Relaxed structures from a DFT study of Cu substituting for Al at the coincidence interface of Al-terminated θ-CuAl2(001) with O-terminated α-quartz SiO2(0001)

They can include metastable forms and reference structures, such as a clean host or a free molecule. Learned potentials proposed many of the starting structures, and made any amorphous part.

A periodic cell (Al59Cu31O60Si25), relaxed in r2SCAN with the first 33 atoms held:
175
Lattice="6.0007 6.0007 0 -12.0015 6.0007 0 0.1169 0.6609 22.6178" pbc="T T T"
Al 0.619 3.66 0.053
Al -5.55 5.508 0.087
Al 3.239 3.536 0.199
Al -7.924 4.222 0.271
Cu -5.971 8.107 0.367
Cu 0.267 1.267 0.821
Al 4.254 6.035 0.824
Al -0.19 6.169 0.822
Cu -5.81 2.96 0.87
Al -7.875 6.956 1.012
Cu -3.74 4.125 1.244
Al -4.161 9.247 1.242
Si 0.973 8.276 19.82
Si -8.948 5.575 20.029
Si -3.844 6.82 20.084
Si -0.735 3.488 20.204
Si -7.188 10.127 20.227
O -0.461 8.734 20.315
O -10.153 6.341 20.795
O -2.442 6.659 20.939
O -5.091 6.608 21.023
O 2.003 7.923 21.016
O -8.457 9.69 21.11
O -2.273 10.514 21.092
O 0.512 3.317 21.195
O -2.027 3.926 21.155
Al -1.923 8.589 21.187
O -5.868 10.186 21.176
Cu -9.641 8.009 22.038
Al -5.25 11.638 22.083
Al -3.192 2.905 22.272
Al -2.028 5.475 22.258
Cu 2.129 6.307 22.436
Cu -2.007 7.808 1.08
Cu -9.868 5.679 1.413
Cu -1.135 3.615 1.764
Cu -4.187 6.741 1.763
Cu 1.95 7.06 1.81
Cu -7.154 9.681 1.956
Al -2.22 5.651 2.901
Al 0.848 4.804 3.013
Al -5.204 4.782 3.077
Al -6.121 7.672 3.113
Al -0.185 7.704 3.105
Al -0.26 1.653 3.163
Al 2.748 2.844 3.199
Al -3.157 2.866 3.285
Al 3.817 5.635 3.339
Al -8.06 5.726 3.281
Al -2.994 8.536 3.334
Al -5.031 10.486 3.388
Cu -10.176 6.694 4.13
Cu -7.073 3.703 4.205
Cu -1.078 3.735 4.312
Cu 1.854 6.754 4.281
Cu -4.135 6.656 4.367
Cu -7.141 9.654 4.418
Al -5.015 2.831 5.443
Al -2.046 1.699 5.529
Al 0.953 2.694 5.481
Al -6.138 5.736 5.507
Al -0.106 5.71 5.508
Al -8.13 7.623 5.502
Al -3.188 10.601 5.479
Al -6.214 11.748 5.504
Al 2.748 4.642 5.619
Al -3.064 4.697 5.559
Al -2.081 7.542 5.569
Al -5.125 8.689 5.616
Cu -1.111 9.669 6.55
Cu -10.142 6.64 6.653
Cu 1.928 6.777 6.707
Cu -0.989 3.696 6.795
Cu -4.15 6.697 6.829
Cu -7.24 9.676 6.831
Al -0.218 7.599 7.614
Al -8.001 5.739 7.667
Al -0.106 1.497 7.888
Al -2.97 2.778 7.904
Al -4.997 4.591 7.87
Al -3.221 8.783 7.86
Al -5.237 10.603 7.85
Al 3.812 5.741 8.02
Al -6.233 7.73 8.04
Al -9.269 8.648 7.996
Al 0.914 4.874 8.077
Al -2.215 5.567 8.097
Cu -1.071 9.619 8.841
Cu -10.054 6.333 9.07
Cu 1.934 6.987 9.194
Cu -0.734 3.417 9.324
Cu -4.265 6.825 9.342
Cu -7.32 9.775 9.368
Cu -0.5 6.353 9.678
Al -8.549 4.802 10.203
Al -6.008 5.334 10.277
Al -8.21 7.452 10.267
Al -2.283 7.935 10.302
Al 0.44 8.525 10.297
Al 1.023 1.961 10.603
Al -2.527 2.286 10.601
Al -5.612 11.076 10.557
Al -5.72 8.261 10.711
Al 3.072 5.486 10.76
Al -1.511 4.802 11.114
O -2.604 9.476 11.519
O -5.459 3.888 11.574
O -2.926 3.789 11.694
O -11.674 6.537 11.683
O -9.457 8.063 11.698
O -5.117 9.673 11.778
O 1.889 5.065 11.943
O 3.849 6.976 11.881
O -7.021 7.753 11.891
Si -4.233 4.111 12.635
O -0.736 4.95 12.618
Si -3.746 9.498 12.677
Si -0.809 0.849 12.828
Si -8.295 8.075 12.855
Si 0.755 5.334 13.033
O -4.324 5.635 13.149
O -3.615 8.102 13.439
O 0.642 6.883 13.541
O -0.414 2.215 13.561
O -8.193 9.494 13.576
O -3.675 10.731 13.689
O -4.204 3.147 13.912
O 5.18 5.644 13.886
O -8.394 6.948 14.003
O 1.073 4.338 14.3
Si -3.875 6.734 14.251
Si 1.072 7.919 14.687
Si -7.409 10.359 14.679
Si 0.053 3.191 14.79
Si -8.873 5.619 14.783
O -2.54 6.223 14.983
O -7.64 4.739 15.334
O -5.045 7.059 15.316
O -6.237 9.444 15.327
O -1.266 3.866 15.411
O -0.153 8.561 15.538
O 2.105 7.145 15.641
O 3.597 4.876 15.815
O 0.821 2.301 15.882
O -9.858 6.029 15.989
Si -1.992 5.143 16.066
Si -5.709 8.21 16.246
Si -0.902 9.732 16.372
Si 2.706 5.98 16.585
O -3.261 4.5 16.816
Si -10.517 7.227 16.873
O -0.971 5.96 17.017
O -6.91 7.474 17.036
O -5.848 4.594 17.241
O 1.525 5.147 17.323
O -4.611 8.807 17.271
O -2.01 9.06 17.358
O 3.68 6.792 17.568
O -11.682 6.601 17.795
O -9.372 7.946 17.774
Si -4.391 4.641 17.946
Si 0.21 5.704 18.104
Si -3.382 9.248 18.196
Si -7.848 7.797 18.325
Si 4.919 6.791 18.585
O -4.069 6.051 18.686
O -3.504 10.756 18.737
O 0.726 7.045 18.799
O -4.271 3.453 19.001
O -7.165 9.118 18.951
O -0.413 4.68 19.168
O -1.098 2.182 19.373
O -7.854 6.624 19.446
O 4.679 5.625 19.648
O -3.39 8.374 19.616

A periodic cell (Al60Cu30O60Si25), relaxed in r2SCAN with the first 33 atoms held:
175
Lattice="6.0007 6.0007 0 -12.0015 6.0007 0 0.1169 0.6609 22.6178" pbc="T T T"
Al 0.619 3.66 0.053
Al -5.55 5.508 0.087
Al 3.239 3.536 0.199
Al -7.924 4.222 0.271
Cu -5.971 8.107 0.367
Cu 0.267 1.267 0.821
Al 4.254 6.035 0.824
Al -0.19 6.169 0.822
Cu -5.81 2.96 0.87
Al -7.875 6.956 1.012
Cu -3.74 4.125 1.244
Al -4.161 9.247 1.242
Si 0.973 8.276 19.82
Si -8.948 5.575 20.029
Si -3.844 6.82 20.084
Si -0.735 3.488 20.204
Si -7.188 10.127 20.227
O -0.461 8.734 20.315
O -10.153 6.341 20.795
O -2.442 6.659 20.939
O -5.091 6.608 21.023
O 2.003 7.923 21.016
O -8.457 9.69 21.11
O -2.273 10.514 21.092
O 0.512 3.317 21.195
O -2.027 3.926 21.155
Al -1.923 8.589 21.187
O -5.868 10.186 21.176
Cu -9.641 8.009 22.038
Al -5.25 11.638 22.083
Al -3.192 2.905 22.272
Al -2.028 5.475 22.258
Cu 2.129 6.307 22.436
Cu -2.002 7.808 1.075
Cu -9.859 5.676 1.41
Cu -1.123 3.614 1.768
Cu -4.175 6.737 1.76
Cu 1.962 7.068 1.804
Cu -7.124 9.69 1.949
Al -2.201 5.651 2.891
Al 0.88 4.803 2.991
Al -5.182 4.781 3.089
Al -6.095 7.669 3.118
Al -0.16 7.708 3.103
Al -0.205 1.672 3.176
Al -9.212 8.847 3.199
Al -3.136 2.877 3.289
Al -8.036 5.715 3.278
Al 3.885 5.651 3.342
Al -2.971 8.53 3.333
Al -4.992 10.49 3.4
Cu -7.051 3.7 4.212
Cu -10.132 6.696 4.151
Cu -1.04 3.753 4.311
Cu 1.899 6.75 4.267
Cu -4.095 6.65 4.384
Cu -7.089 9.651 4.418
Al -1.994 1.703 5.52
Al 1.007 2.704 5.5
Al -4.993 2.806 5.452
Al -6.091 5.735 5.523
Al -0.074 5.742 5.497
Al -8.076 7.619 5.492
Al -3.137 10.589 5.496
Al -6.164 11.743 5.533
Al 2.842 4.644 5.596
Al -3.028 4.699 5.58
Al -2.038 7.559 5.586
Al -5.073 8.668 5.636
Cu -1.056 9.664 6.556
Cu -10.081 6.619 6.662
Cu 1.974 6.761 6.683
Cu -0.949 3.714 6.785
Cu -7.143 9.656 6.843
Cu -4.075 6.676 6.871
Al -7.925 5.753 7.698
Al -0.172 7.566 7.707
Al 1.119 4.675 7.847
Al 0.006 1.607 7.935
Al -2.925 2.852 7.857
Al -4.966 4.6 7.878
Al 3.984 5.81 7.932
Al -3.151 8.738 7.909
Al -5.142 10.582 7.872
Al -9.14 8.589 7.974
Al -2.041 5.624 8.126
Al -6.102 7.708 8.105
Cu -1.039 9.641 8.842
Cu -10.024 6.365 9.09
Cu 2.102 7.057 9.097
Cu -0.682 3.612 9.385
Cu -7.305 9.8 9.382
Cu -4.048 6.7 9.507
Al 0.305 5.873 10.097
Al -8.54 4.797 10.202
Al 0.549 8.599 10.196
Al -6 5.381 10.276
Al -8.178 7.457 10.272
Al -2.041 7.922 10.307
Al 0.995 1.954 10.613
Al -2.408 2.325 10.587
Al -5.576 11.075 10.556
Al 3.075 5.509 10.701
Al -5.701 8.249 10.732
Al -2.065 5.154 10.901
O -2.55 9.487 11.526
O -5.499 3.89 11.565
O 1.429 5.374 11.616
O -2.996 3.737 11.673
O -11.705 6.528 11.701
O -9.506 8.104 11.71
O -5.078 9.667 11.772
O 3.786 6.908 11.877
O -7.053 7.816 11.908
O -1.077 5.253 12.376
Si -4.284 4.07 12.635
Si -3.704 9.482 12.664
Si 5.135 6.804 12.822
Si 0.403 5.462 12.913
Si -8.342 8.103 12.857
O -4.333 5.59 13.175
O -3.611 8.071 13.409
O -0.583 2.195 13.56
O 0.425 6.919 13.611
O -8.295 9.527 13.589
O -3.654 10.699 13.702
O -4.24 3.095 13.901
O 5.16 5.619 13.898
O 0.877 4.333 13.983
O -8.415 6.958 13.99
Si -3.88 6.72 14.243
Si -0.003 3.189 14.711
Si 1.009 7.92 14.718
Si -7.449 10.345 14.69
Si -8.879 5.627 14.776
O -2.544 6.229 14.989
O -5.047 7.058 15.308
O -6.279 9.414 15.305
O -1.245 3.897 15.438
O -7.637 4.777 15.356
O 2.077 7.104 15.593
O -0.149 8.597 15.617
O 0.92 2.374 15.742
O 3.573 4.866 15.838
O -9.88 6.048 15.967
Si -2.016 5.157 16.084
Si -5.725 8.2 16.237
Si -0.922 9.774 16.413
Si 2.671 5.977 16.586
O -3.296 4.492 16.796
Si -10.524 7.285 16.804
O -6.929 7.469 17.025
O -1.023 5.985 17.052
O -5.877 4.636 17.291
O 1.469 5.144 17.288
O -4.638 8.815 17.265
O -2.041 9.088 17.371
O 3.614 6.803 17.585
O 0.254 0.708 17.68
O -9.389 7.97 17.745
Si -4.402 4.646 17.954
Si 0.182 5.712 18.108
Si -3.417 9.258 18.203
Si -7.867 7.803 18.311
Si 4.895 6.811 18.558
O -4.05 6.049 18.685
O -3.545 10.763 18.747
O 0.728 7.04 18.802
O -4.27 3.446 18.992
O -7.179 9.111 18.951
O -0.42 4.674 19.163
O -1.116 2.181 19.379
O -7.87 6.622 19.421
O 4.724 5.612 19.597
O -3.404 8.376 19.615

A periodic cell (Al59Cu31O60Si25), relaxed in r2SCAN with the first 33 atoms held:
175
Lattice="6.0007 6.0007 0 -12.0015 6.0007 0 0.1169 0.6609 22.6178" pbc="T T T"
Al 0.619 3.66 0.053
Al -5.55 5.508 0.087
Al 3.239 3.536 0.199
Al -7.924 4.222 0.271
Cu -5.971 8.107 0.367
Cu 0.267 1.267 0.821
Al 4.254 6.035 0.824
Al -0.19 6.169 0.822
Cu -5.81 2.96 0.87
Al -7.875 6.956 1.012
Cu -3.74 4.125 1.244
Al -4.161 9.247 1.242
Si 0.973 8.276 19.82
Si -8.948 5.575 20.029
Si -3.844 6.82 20.084
Si -0.735 3.488 20.204
Si -7.188 10.127 20.227
O -0.461 8.734 20.315
O -10.153 6.341 20.795
O -2.442 6.659 20.939
O -5.091 6.608 21.023
O 2.003 7.923 21.016
O -8.457 9.69 21.11
O -2.273 10.514 21.092
O 0.512 3.317 21.195
O -2.027 3.926 21.155
Al -1.923 8.589 21.187
O -5.868 10.186 21.176
Cu -9.641 8.009 22.038
Al -5.25 11.638 22.083
Al -3.192 2.905 22.272
Al -2.028 5.475 22.258
Cu 2.129 6.307 22.436
Cu -2.003 7.807 1.09
Cu -9.87 5.683 1.409
Cu -1.139 3.626 1.745
Cu -4.206 6.755 1.768
Cu 1.939 7.038 1.813
Cu -7.146 9.707 1.96
Al -2.233 5.677 2.867
Al 0.869 4.799 2.993
Al -0.274 1.661 3.149
Al -5.183 4.775 3.112
Al -6.128 7.709 3.124
Al -0.203 7.721 3.115
Al 2.78 2.867 3.221
Al -3.183 2.845 3.262
Al -8.068 5.755 3.293
Al -3.001 8.573 3.34
Al 3.814 5.656 3.352
Al -5.036 10.519 3.387
Cu -10.181 6.724 4.138
Cu -7.085 3.732 4.233
Cu -1.105 3.768 4.233
Cu 1.838 6.752 4.292
Cu -4.15 6.702 4.361
Cu -7.124 9.698 4.442
Al 0.935 2.75 5.441
Al -2.068 1.693 5.508
Al -5.057 2.803 5.475
Al -3.136 4.716 5.473
Al -6.166 5.788 5.503
Al -0.15 5.772 5.456
Al -8.125 7.694 5.522
Al -3.188 10.643 5.496
Al -2.071 7.611 5.588
Al -5.103 8.744 5.641
Al -6.2 11.785 5.551
Al 2.789 4.642 5.656
Cu -1.081 3.741 6.62
Cu -10.135 6.71 6.629
Cu -1.114 9.716 6.598
Cu 1.909 6.743 6.74
Cu -4.153 6.732 6.81
Cu -7.155 9.73 6.893
Al -7.97 5.828 7.67
Al -0.185 7.579 7.738
Al -3.138 2.848 7.777
Al -0.09 1.743 7.917
Al -5.074 4.707 7.885
Al 0.899 4.769 7.917
Al -2.174 5.715 7.932
Al -5.086 10.662 7.886
Al 3.944 5.808 7.993
Al -3.122 8.679 7.959
Al -6.12 7.786 8.125
Al -9.172 8.716 8.05
Cu -1.012 9.569 8.905
Cu -1.17 3.754 8.991
Cu -10.145 6.628 9.016
Cu 2.041 6.95 9.213
Cu -4.13 6.76 9.375
Cu -7.156 9.797 9.455
Cu -2.982 10.641 9.591
Al -8.007 7.102 10.111
Al 0.627 8.588 10.246
Al -6.064 5.332 10.32
Al 0.665 3.985 10.467
Al -2.115 7.974 10.481
Al -2.388 2.469 10.581
Al -5.388 11.08 10.619
Al -1.751 5.322 10.823
Al 3.38 5.561 10.761
Al -5.565 8.168 10.876
Al -10.407 7.772 11.082
O -5.325 3.98 11.515
O -4.747 9.691 11.65
O 4.168 7.099 11.709
O -2.753 3.973 11.755
O -0.197 5.016 11.783
O -8.77 7.533 11.801
O -2.22 9.179 11.8
O -11.376 6.435 11.919
O 2.313 5.335 12.14
O -6.266 7.744 12.452
Si -4.138 4.184 12.628
Si -3.482 9.495 12.711
Si -0.67 0.826 12.845
Si 0.924 5.447 12.908
Si -7.737 7.865 13.034
O -4.277 5.674 13.204
O 0.479 6.894 13.505
O -0.398 2.187 13.632
O -8.119 9.334 13.594
O -3.479 10.834 13.605
O -3.674 8.228 13.681
O -4.197 3.103 13.817
O 5.107 5.604 13.854
O 0.956 4.381 14.126
Si -3.885 6.784 14.32
O -7.973 6.854 14.263
Si 1.066 7.907 14.633
Si -7.406 10.295 14.669
Si 0.06 3.224 14.79
Si -8.773 5.593 14.842
O -2.518 6.248 14.999
O -1.263 3.905 15.389
O -5.038 6.984 15.429
O -6.215 9.443 15.379
O -7.729 4.571 15.498
O 2.143 7.071 15.489
O -0.078 8.527 15.594
O 3.57 4.81 15.787
O 0.904 2.438 15.9
O -9.875 6.096 15.914
Si -2 5.162 16.081
Si -5.692 8.194 16.285
Si 2.714 5.96 16.524
Si -0.881 9.628 16.475
O -3.267 4.49 16.811
Si -10.498 7.274 16.844
O -0.99 5.962 17.05
O -6.887 7.46 17.086
O -5.851 4.551 17.306
O 1.509 5.173 17.275
O -4.576 8.805 17.29
O 3.675 6.786 17.515
O -1.944 8.921 17.487
O -11.696 6.655 17.732
O -9.359 7.935 17.792
Si -4.379 4.634 17.963
Si 0.216 5.709 18.104
Si -3.353 9.222 18.227
Si -7.838 7.792 18.35
Si 4.912 6.801 18.549
O -4.049 6.053 18.684
O -3.456 10.752 18.717
O 0.738 7.051 18.792
O -4.241 3.453 19.025
O -7.157 9.117 18.962
O -0.382 4.677 19.173
O -1.112 2.186 19.359
O -7.85 6.636 19.485
O 4.697 5.619 19.608
O -3.414 8.389 19.666

A periodic cell (Al59Cu31O60Si25), relaxed in r2SCAN with the first 33 atoms held:
175
Lattice="6.0007 6.0007 0 -12.0015 6.0007 0 0.1169 0.6609 22.6178" pbc="T T T"
Al 0.619 3.66 0.053
Al -5.55 5.508 0.087
Al 3.239 3.536 0.199
Al -7.924 4.222 0.271
Cu -5.971 8.107 0.367
Cu 0.267 1.267 0.821
Al 4.254 6.035 0.824
Al -0.19 6.169 0.822
Cu -5.81 2.96 0.87
Al -7.875 6.956 1.012
Cu -3.74 4.125 1.244
Al -4.161 9.247 1.242
Si 0.973 8.276 19.82
Si -8.948 5.575 20.029
Si -3.844 6.82 20.084
Si -0.735 3.488 20.204
Si -7.188 10.127 20.227
O -0.461 8.734 20.315
O -10.153 6.341 20.795
O -2.442 6.659 20.939
O -5.091 6.608 21.023
O 2.003 7.923 21.016
O -8.457 9.69 21.11
O -2.273 10.514 21.092
O 0.512 3.317 21.195
O -2.027 3.926 21.155
Al -1.923 8.589 21.187
O -5.868 10.186 21.176
Cu -9.641 8.009 22.038
Al -5.25 11.638 22.083
Al -3.192 2.905 22.272
Al -2.028 5.475 22.258
Cu 2.129 6.307 22.436
Cu -2.007 7.805 1.081
Cu -9.87 5.682 1.417
Cu -1.148 3.59 1.757
Cu -4.195 6.747 1.76
Cu 1.935 7.032 1.817
Cu -7.162 9.681 1.963
Al -2.235 5.652 2.883
Al 0.847 4.775 2.997
Al -5.211 4.77 3.086
Al -6.127 7.684 3.111
Al -0.213 7.68 3.124
Al -0.273 1.624 3.167
Al 2.749 2.839 3.236
Al -3.222 2.845 3.284
Al 3.807 5.626 3.348
Al -8.063 5.735 3.293
Al -3.022 8.547 3.34
Al -5.051 10.496 3.386
Cu -7.095 3.699 4.201
Cu -1.127 3.724 4.25
Cu -10.179 6.688 4.16
Cu -4.158 6.668 4.348
Cu 1.833 6.726 4.294
Cu -7.142 9.659 4.436
Al -0.145 5.715 5.45
Al -2.083 1.662 5.512
Al 0.923 2.693 5.487
Al -5.076 2.783 5.487
Al -3.186 4.686 5.501
Al -6.128 5.703 5.525
Al -8.114 7.625 5.52
Al -3.201 10.605 5.494
Al 2.771 4.612 5.641
Al -2.073 7.535 5.563
Al -5.12 8.696 5.607
Al -6.208 11.756 5.557
Cu -1.106 3.695 6.627
Cu -1.161 9.637 6.551
Cu -10.125 6.644 6.676
Cu 1.913 6.707 6.741
Cu -4.135 6.714 6.799
Cu -7.199 9.673 6.875
Cu -5.012 4.598 7.738
Al -7.891 5.77 7.654
Al -0.191 7.521 7.719
Al -3.203 2.844 7.803
Al 0.889 4.715 7.879
Al -3.124 8.709 7.917
Al -5.145 10.592 7.863
Al -0.03 1.674 8.003
Al -2.219 5.659 7.958
Al 3.965 5.798 7.977
Al -9.23 8.654 8.033
Al -6.055 7.764 8.07
Cu -0.976 9.537 8.832
Cu -1.163 3.703 8.988
Cu -9.99 6.356 9.088
Cu 2.03 6.874 9.208
Cu -4.056 6.837 9.353
Cu -7.194 9.737 9.423
Al -8.498 4.701 10.117
Al -5.867 5.349 10.078
Al -7.923 7.293 10.054
Al 0.634 8.555 10.207
Al 0.712 3.975 10.423
Al -2.064 7.923 10.4
Al -2.396 2.447 10.559
Al -5.516 11.091 10.593
Al -1.703 5.286 10.823
Al 3.367 5.539 10.772
Al -5.533 8.13 10.865
Al -10.394 7.737 11.016
O -5.277 3.983 11.427
O -2.427 9.543 11.563
O -2.72 3.965 11.749
O 4.156 7.11 11.703
O -4.924 9.713 11.7
O -0.147 4.989 11.769
O -8.761 7.572 11.77
O -11.395 6.452 11.897
O 2.363 5.333 12.202
O -6.259 7.638 12.418
Si -4.13 4.166 12.58
Si -3.613 9.555 12.68
Si -0.682 0.848 12.834
Si 0.948 5.425 12.917
Si -7.723 7.832 13.008
O -4.266 5.641 13.195
O -3.504 8.151 13.438
O 0.463 6.858 13.52
O -0.41 2.199 13.632
O -8.043 9.305 13.591
O -3.602 10.796 13.687
O -4.221 3.075 13.76
O 5.104 5.624 13.842
O 0.973 4.36 14.136
O -8.013 6.806 14.214
Si -3.847 6.796 14.242
Si 1.06 7.899 14.615
Si -7.396 10.316 14.657
Si 0.05 3.226 14.795
Si -8.81 5.582 14.863
O -2.514 6.282 14.995
O -5.011 7.12 15.305
O -1.272 3.931 15.371
O -6.191 9.523 15.409
O -7.757 4.551 15.488
O 2.145 7.092 15.49
O -0.079 8.537 15.573
O 3.543 4.811 15.749
O 0.867 2.436 15.922
O -9.875 6.112 15.948
Si -2 5.186 16.071
Si -5.67 8.243 16.266
Si 2.715 5.966 16.51
Si -0.877 9.632 16.465
O -3.269 4.514 16.798
Si -10.498 7.295 16.869
O -0.987 5.975 17.047
O -6.854 7.478 17.06
O -5.845 4.576 17.271
O 1.511 5.183 17.267
O -4.542 8.801 17.281
O 3.702 6.775 17.491
O -1.918 8.927 17.5
O -11.672 6.668 17.779
O -9.333 7.967 17.776
Si -4.38 4.64 17.952
Si 0.218 5.71 18.1
Si -3.333 9.223 18.232
Si -7.814 7.795 18.333
Si 4.912 6.801 18.556
O -4.053 6.054 18.684
O -3.455 10.75 18.718
O 0.741 7.044 18.801
O -4.254 3.45 19.004
O -7.135 9.111 18.964
O -0.38 4.666 19.159
O -1.132 2.185 19.367
O -7.849 6.628 19.459
O 4.683 5.616 19.606
O -3.407 8.387 19.666

A periodic cell (Al59Cu31O60Si25), relaxed in r2SCAN with the first 33 atoms held:
175
Lattice="6.0007 6.0007 0 -12.0015 6.0007 0 0.1169 0.6609 22.6178" pbc="T T T"
Al 0.619 3.66 0.053
Al -5.55 5.508 0.087
Al 3.239 3.536 0.199
Al -7.924 4.222 0.271
Cu -5.971 8.107 0.367
Cu 0.267 1.267 0.821
Al 4.254 6.035 0.824
Al -0.19 6.169 0.822
Cu -5.81 2.96 0.87
Al -7.875 6.956 1.012
Cu -3.74 4.125 1.244
Al -4.161 9.247 1.242
Si 0.973 8.276 19.82
Si -8.948 5.575 20.029
Si -3.844 6.82 20.084
Si -0.735 3.488 20.204
Si -7.188 10.127 20.227
O -0.461 8.734 20.315
O -10.153 6.341 20.795
O -2.442 6.659 20.939
O -5.091 6.608 21.023
O 2.003 7.923 21.016
O -8.457 9.69 21.11
O -2.273 10.514 21.092
O 0.512 3.317 21.195
O -2.027 3.926 21.155
Al -1.923 8.589 21.187
O -5.868 10.186 21.176
Cu -9.641 8.009 22.038
Al -5.25 11.638 22.083
Al -3.192 2.905 22.272
Al -2.028 5.475 22.258
Cu 2.129 6.307 22.436
Cu -2.004 7.804 1.084
Cu -9.874 5.682 1.419
Cu -1.145 3.602 1.745
Cu -4.203 6.753 1.763
Cu 1.942 7.032 1.812
Cu -7.165 9.693 1.974
Al -2.232 5.663 2.867
Al 0.862 4.788 2.982
Al -5.186 4.764 3.102
Al -6.135 7.693 3.118
Al -0.205 7.703 3.113
Al -0.245 1.656 3.16
Al 2.748 2.857 3.244
Al -3.19 2.836 3.264
Al -8.071 5.735 3.29
Al -3.005 8.561 3.337
Al 3.834 5.652 3.363
Al -5.045 10.502 3.395
Cu -7.084 3.714 4.219
Cu -1.104 3.748 4.229
Cu -10.176 6.696 4.159
Cu -4.151 6.685 4.348
Cu 1.847 6.737 4.282
Cu -7.141 9.678 4.452
Al -0.143 5.749 5.427
Al -2.046 1.685 5.503
Al 0.921 2.694 5.513
Al -5.048 2.78 5.461
Al -3.145 4.7 5.467
Al -6.163 5.763 5.485
Al -8.15 7.655 5.526
Al -3.19 10.6 5.497
Al 2.755 4.62 5.647
Al -2.073 7.574 5.578
Al -5.129 8.717 5.625
Al -6.202 11.774 5.553
Cu -1.104 3.762 6.612
Cu -1.114 9.676 6.573
Cu -10.114 6.612 6.675
Cu 1.908 6.719 6.726
Cu -4.152 6.714 6.797
Cu -7.244 9.672 6.895
Cu -0.18 1.599 7.622
Al -7.929 5.785 7.664
Al -0.173 7.558 7.725
Al -3.055 2.745 7.798
Al -5.017 4.637 7.825
Al 0.859 4.759 7.886
Al -2.176 5.697 7.941
Al -3.144 8.724 7.929
Al -5.214 10.636 7.882
Al 3.968 5.847 7.975
Al -9.351 8.627 8.031
Al -6.097 7.776 8.082
Cu -0.981 9.559 8.871
Cu -1.153 3.702 8.983
Cu -10.017 6.346 9.088
Cu 1.999 6.892 9.213
Cu -4.12 6.787 9.364
Cu -7.241 9.754 9.428
Al -8.55 4.707 10.126
Al -7.977 7.303 10.062
Al -5.956 5.355 10.266
Al 0.546 8.479 10.31
Al 0.689 3.998 10.435
Al -2.125 7.92 10.409
Al -2.429 2.455 10.557
Al -5.548 11.096 10.597
Al -1.733 5.279 10.804
Al 3.348 5.545 10.759
Al -5.591 8.148 10.869
Al -10.436 7.735 11.005
O -5.336 3.946 11.506
O -2.482 9.53 11.559
O -2.761 3.969 11.739
O 4.109 7.112 11.714
O -4.969 9.718 11.713
O -0.189 4.999 11.781
O -8.808 7.6 11.781
O -11.438 6.459 11.896
O 2.317 5.292 12.162
O -6.298 7.654 12.433
Si -4.145 4.156 12.611
Si -3.655 9.552 12.688
Si -0.72 0.855 12.838
Si 0.922 5.427 12.914
Si -7.765 7.845 13.017
O -4.289 5.639 13.206
O -3.533 8.15 13.449
O 0.478 6.875 13.511
O -0.44 2.21 13.629
O -8.078 9.314 13.612
O -3.627 10.793 13.692
O -4.191 3.078 13.802
O 5.071 5.634 13.853
O 0.95 4.371 14.14
O -8.046 6.809 14.217
Si -3.857 6.791 14.252
Si 1.067 7.895 14.63
Si -7.408 10.316 14.669
Si 0.041 3.224 14.797
Si -8.822 5.573 14.865
O -2.513 6.271 14.984
O -5.011 7.109 15.327
O -1.272 3.921 15.401
O -6.189 9.517 15.395
O -7.754 4.544 15.468
O 2.142 7.072 15.497
O -0.077 8.53 15.582
O 3.549 4.799 15.783
O 0.878 2.42 15.899
O -9.875 6.09 15.968
Si -2.008 5.185 16.076
Si -5.678 8.244 16.268
Si 2.707 5.954 16.528
Si -0.883 9.631 16.461
O -3.285 4.52 16.793
Si -10.502 7.288 16.867
O -1.001 5.981 17.053
O -6.87 7.484 17.055
O -5.859 4.576 17.275
O 1.496 5.172 17.273
O -4.558 8.808 17.288
O 3.682 6.775 17.51
O -1.933 8.928 17.489
O -11.688 6.67 17.768
O -9.346 7.965 17.78
Si -4.391 4.643 17.953
Si 0.207 5.712 18.103
Si -3.342 9.225 18.232
Si -7.825 7.798 18.333
Si 4.905 6.802 18.56
O -4.06 6.056 18.683
O -3.459 10.751 18.719
O 0.738 7.045 18.798
O -4.257 3.451 19.002
O -7.142 9.114 18.961
O -0.39 4.67 19.162
O -1.132 2.187 19.366
O -7.851 6.629 19.457
O 4.686 5.618 19.611
O -3.408 8.387 19.665
